Relaxed structures: C2/m HgCdO2(11-1) on P2/c InNbO4(11-1)

2 cells of HgCdO2(11-1) on 1 of InNbO4(11-1), with [1-10] along [101]; the film is strained by +2.9% and +0.4% in the plane and −1.4% along its normal. The learned potential PET-MAD placed the film on the substrate, for up to three pairs of terminations. DFT then relaxed up to 6 Å on each side of the interface, with the rest of the substrate held and the rest of the film rigid, and the same atoms of each slab alone.

The interface (16 Cd, 16 Hg, 12 In, 12 Nb and 80 O atoms), relaxed in r2SCAN+rVV10:
136
Lattice="7.0076 0 0 3.2919 6.7915 0 0 0 53.76" pbc="T T F"
O 1.975 0.881 7.406
O 4.653 0.945 7.522
O 7.061 2.971 7.639
In 5.079 2.922 8.233
O 3.008 3.462 8.211
O 5.282 5.137 8.228
Nb 6.755 6.6 8.361
Nb 1.466 2.264 8.521
In 3.286 5.564 8.771
O 8.171 5.489 9.1
O 7.156 0.765 9.427
O 2.968 0.903 9.755
O 5.294 2.723 10.344
O 8.081 2.823 10.468
O 3.444 4.837 10.796
Nb 6.754 1.394 11.256
In 8.354 4.743 11.268
O 6.276 5.279 11.406
O 5.327 0.169 11.548
Nb 4.884 4.047 11.736
In 3.247 0.681 11.798
O 1.132 0.583 12.245
O 3.445 2.637 12.494
O 6.269 2.737 12.656
O 8.594 4.571 13.395
O 4.411 4.67 13.556
O 6.732 6.735 13.813
Nb 2.999 3.241 14.325
In 4.645 6.62 14.335
O 6.273 0.347 14.467
O 1.583 2.036 14.616
In 6.503 2.554 14.748
Nb 8.149 5.933 14.758
O 4.415 2.439 15.27
O 6.737 4.504 15.526
O 2.553 4.604 15.688
O 4.879 6.438 16.427
O 7.703 6.537 16.588
O 6.732 1.811 16.845
In 4.645 1.696 17.367
Nb 6.291 5.108 17.357
O 2.557 2.213 17.499
O 4.874 3.903 17.648
Nb 1.141 1.008 17.79
In 2.787 4.421 17.78
O 7.707 4.306 18.302
O 10.028 6.371 18.558
O 5.845 6.47 18.72
O 4.881 1.522 19.443
O 7.709 1.607 19.617
O 3.001 3.713 19.867
Nb 6.294 0.155 20.384
In 7.92 3.567 20.376
O 5.844 4.108 20.522
O 8.139 5.789 20.713
Nb 4.423 2.892 20.789
In 6.039 6.271 20.851
O 3.961 6.188 21.407
O 3.016 1.449 21.553
O 5.872 1.58 21.679
O 8.196 3.409 22.452
O 4.033 3.473 22.624
O 6.284 5.562 23.033
Nb 2.618 2.008 23.408
In 4.186 5.346 23.616
In 6.075 1.364 23.706
O 9.141 5.984 23.739
O 1.159 0.824 23.883
Nb 7.692 4.625 23.888
O 4.05 1.284 24.314
O 6.444 3.23 24.545
O 2.27 3.413 24.646
O 4.324 5.17 25.802
O 7.623 5.125 25.944
Hg 0.936 0.26 26.54
Hg 4.313 0.249 26.577
Cd 2.569 3.645 26.74
Cd 5.986 3.588 26.67
O 4.289 2.147 27.218
O 7.809 2.13 27.211
O 2.541 4.04 28.895
O 6.029 4.023 28.873
Cd 4.292 2.508 29.419
Cd 7.788 2.512 29.403
Hg 5.932 5.934 29.398
Hg 9.437 5.953 29.408
O 2.539 1.044 29.951
O 6.041 1.058 29.957
O 4.295 2.91 31.601
O 7.798 2.91 31.601
Cd 2.54 1.395 32.189
Cd 6.043 1.395 32.189
Hg 4.186 4.789 32.19
Hg 7.69 4.789 32.19
O 4.075 6.671 32.776
O 7.579 6.671 32.776
O 2.531 1.893 34.393
O 6.035 1.893 34.393
Cd 0.776 0.378 34.981
Cd 4.28 0.378 34.981
Hg 2.423 3.772 34.982
Hg 5.927 3.772 34.982
O 5.815 5.654 35.568
O 9.319 5.654 35.568
O 0.768 0.875 37.185
O 4.271 0.875 37.185
Hg 4.163 2.755 37.775
Hg 7.667 2.755 37.775
Cd 5.808 6.152 37.773
Cd 9.312 6.152 37.773
O 4.052 4.637 38.361
O 7.556 4.637 38.361
O 5.8 6.65 39.977
O 9.304 6.65 39.977
Hg 2.4 1.738 40.567
Hg 5.904 1.738 40.567
Cd 4.045 5.135 40.566
Cd 7.549 5.135 40.566
O 2.288 3.62 41.153
O 5.792 3.62 41.153
O 4.047 5.409 42.855
O 7.55 5.409 42.855
Hg 0.652 0.545 43.273
Hg 4.155 0.545 43.273
Cd 2.293 3.942 43.379
Cd 5.797 3.942 43.379
O 4.047 2.472 43.69
O 7.551 2.472 43.69
O 2.273 4.101 45.73
O 5.777 4.101 45.73
Cd 4.041 2.581 45.956
Cd 7.545 2.581 45.956
Hg 5.684 6.067 46.078
Hg 9.188 6.067 46.078
O 2.3 1.235 46.34
O 5.803 1.235 46.34

The strained slab of C2/m HgCdO2(11-1) alone (16 Cd, 16 Hg and 32 O atoms), relaxed in r2SCAN+rVV10:
64
Lattice="7.0076 0 0 3.2919 6.7915 0 0 0 33.6" pbc="T T F"
O 4.278 5.233 6.853
O 7.782 5.233 6.853
Hg 0.898 0.399 7.122
Hg 4.402 0.399 7.122
Cd 2.538 3.881 7.231
Cd 6.042 3.881 7.231
O 4.308 2.369 7.457
O 7.812 2.368 7.457
O 2.535 3.98 9.492
O 6.039 3.98 9.492
Cd 4.288 2.516 9.816
Cd 7.792 2.516 9.816
Hg 5.934 5.912 9.909
Hg 9.437 5.912 9.909
O 2.538 1.055 10.322
O 6.042 1.055 10.322
O 4.291 2.847 12.029
O 7.795 2.847 12.029
Cd 2.536 1.332 12.617
Cd 6.04 1.332 12.617
Hg 4.183 4.727 12.618
Hg 7.687 4.727 12.618
O 4.072 6.608 13.204
O 7.575 6.608 13.204
O 2.528 1.83 14.821
O 6.032 1.83 14.821
Cd 0.773 0.315 15.41
Cd 4.277 0.315 15.41
Hg 2.42 3.709 15.411
Hg 5.923 3.709 15.411
O 5.812 5.591 15.997
O 9.316 5.591 15.997
O 0.764 0.813 17.613
O 4.268 0.813 17.613
Hg 4.16 2.692 18.203
Hg 7.664 2.692 18.203
Cd 5.805 6.089 18.202
Cd 9.309 6.089 18.202
O 4.048 4.574 18.789
O 7.552 4.574 18.789
O 5.797 6.587 20.406
O 9.3 6.587 20.406
Hg 2.397 1.675 20.995
Hg 5.9 1.675 20.995
Cd 4.042 5.072 20.994
Cd 7.545 5.072 20.994
O 2.285 3.557 21.581
O 5.789 3.557 21.581
O 4.043 5.346 23.283
O 7.547 5.346 23.283
Hg 0.648 0.482 23.701
Hg 4.152 0.482 23.701
Cd 2.29 3.879 23.807
Cd 5.794 3.879 23.807
O 4.044 2.409 24.118
O 7.548 2.409 24.118
O 2.27 4.039 26.159
O 5.774 4.039 26.159
Cd 4.038 2.518 26.384
Cd 7.542 2.518 26.384
Hg 5.681 6.005 26.506
Hg 9.185 6.005 26.506
O 2.296 1.172 26.769
O 5.8 1.172 26.769
